Relaxed structures: Fm-3m Au(111) on F-43m InAs(111)A

9 cells of Au(111) on 4 of InAs(111)A, with [1-10] along [10-1]; the film is strained by −1.3% and −1.3% in the plane and +1.8% along its normal. The learned potential PET-MAD placed the film on the substrate, for up to three pairs of terminations. DFT then relaxed up to 6 Å on each side of the interface, with the rest of the substrate held and the rest of the film rigid, and the same atoms of each slab alone.

The strained slab of Fm-3m Au(111) alone (Au45), relaxed in r2SCAN+rVV10:
45
Lattice="8.6093 0 0 -4.3047 7.4559 0 0 0 23.04" pbc="T T F"
Au 1.075 1.39 6.69
Au 3.945 1.39 6.69
Au 6.814 1.39 6.69
Au -0.36 3.875 6.69
Au 2.51 3.875 6.69
Au 5.38 3.875 6.69
Au -1.795 6.36 6.69
Au 1.075 6.36 6.69
Au 3.945 6.36 6.69
Au 2.494 0.569 9.121
Au 5.364 0.569 9.121
Au 8.234 0.569 9.121
Au 1.059 3.054 9.121
Au 3.929 3.054 9.121
Au 6.799 3.054 9.121
Au -0.376 5.539 9.121
Au 2.494 5.539 9.121
Au 5.364 5.539 9.121
Au -0.418 2.248 11.52
Au 2.452 2.248 11.52
Au 5.322 2.248 11.52
Au -1.853 4.734 11.52
Au 1.017 4.734 11.52
Au 3.887 4.734 11.52
Au -3.287 7.219 11.52
Au -0.418 7.219 11.52
Au 2.452 7.219 11.52
Au 1.017 1.415 13.94
Au 3.887 1.415 13.94
Au 6.757 1.415 13.94
Au -0.418 3.9 13.94
Au 2.452 3.9 13.94
Au 5.322 3.9 13.94
Au -1.852 6.386 13.94
Au 1.017 6.386 13.94
Au 3.887 6.386 13.94
Au 2.454 0.588 16.42
Au 5.323 0.588 16.42
Au 8.193 0.588 16.42
Au 1.019 3.073 16.42
Au 3.888 3.073 16.42
Au 6.758 3.073 16.42
Au -0.416 5.559 16.42
Au 2.454 5.559 16.42
Au 5.323 5.559 16.42

The interface (As28Au45In28), relaxed in r2SCAN+rVV10:
101
Lattice="8.6093 0 0 -4.3047 7.4559 0 0 0 50.4" pbc="T T F"
In 0.003 7.455 7.628
As 0 2.475 8.658
As 4.303 2.349 9.137
As -2.032 6.274 9.138
As 2.045 6.272 9.135
In 0.004 0.141 9.834
In -2.024 3.646 9.831
In 2.021 3.648 9.835
In 0.009 7.454 10.477
As -2.154 3.729 12.533
As 2.155 3.73 12.535
As 4.305 7.451 12.533
As 4.305 0.002 12.966
In 2.152 1.243 13.492
In 6.457 1.243 13.492
In 0 4.971 13.492
In 4.305 4.971 13.492
As 2.152 1.243 16.128
As 6.457 1.243 16.128
As 0 4.971 16.128
As 4.305 4.971 16.128
In 0 2.485 17.007
In 4.305 2.485 17.007
In -2.152 6.213 17.007
In 2.152 6.213 17.007
As 0 2.485 19.643
As 4.305 2.485 19.643
As -2.152 6.213 19.643
As 2.152 6.213 19.643
In 0 0 20.522
In 4.305 0 20.522
In -2.152 3.728 20.522
In 2.152 3.728 20.522
As 0 0 23.158
As 4.305 0 23.158
As -2.152 3.728 23.158
As 2.152 3.728 23.158
In 2.152 1.243 24.037
In 6.457 1.243 24.037
In 0 4.971 24.037
In 4.305 4.971 24.037
As 2.168 1.24 26.659
As 6.501 1.218 26.654
As -0.021 4.984 26.701
As 4.315 4.958 26.659
In 4.343 2.463 27.481
In 0.024 2.481 27.559
In -2.19 6.235 27.606
In 2.17 6.196 27.56
As 4.457 2.393 30.136
As 0.15 2.083 30.216
As 2.571 6.278 30.218
As -2.39 6.345 30.293
In -1.863 3.75 30.513
In 0.12 7.187 30.512
In 2.178 3.709 30.66
Au -0.442 1.914 32.932
Au -3.304 6.879 32.917
Au 2.427 6.883 32.932
Au 5.28 1.923 33.039
Au 2.425 1.902 33.116
Au 0.984 4.403 33.149
Au 3.871 4.406 33.117
Au -1.881 4.391 33.198
Au -0.437 6.891 33.199
Au 8.236 0.217 35.356
Au 2.471 0.22 35.527
Au 5.4 0.221 35.496
Au 1.049 2.689 35.524
Au 3.941 2.697 35.534
Au 6.815 2.671 35.496
Au 2.501 5.205 35.524
Au 5.351 5.208 35.527
Au -0.371 5.186 35.557
Au 1.137 1.002 37.901
Au 4.007 1.002 37.901
Au 6.877 1.002 37.901
Au -0.297 3.487 37.901
Au 2.572 3.487 37.901
Au 5.442 3.487 37.901
Au -1.732 5.973 37.901
Au 1.137 5.973 37.901
Au 4.007 5.973 37.901
Au -0.293 1.828 40.32
Au 2.576 1.828 40.32
Au 5.446 1.828 40.32
Au -1.728 4.313 40.32
Au 1.142 4.313 40.32
Au 4.011 4.313 40.32
Au -3.163 6.799 40.32
Au -0.293 6.799 40.32
Au 2.576 6.799 40.32
Au 2.576 0.173 42.801
Au 5.446 0.173 42.801
Au 8.316 0.173 42.801
Au 1.141 2.658 42.801
Au 4.011 2.658 42.801
Au 6.881 2.658 42.801
Au -0.294 5.144 42.801
Au 2.576 5.144 42.801
Au 5.446 5.144 42.801
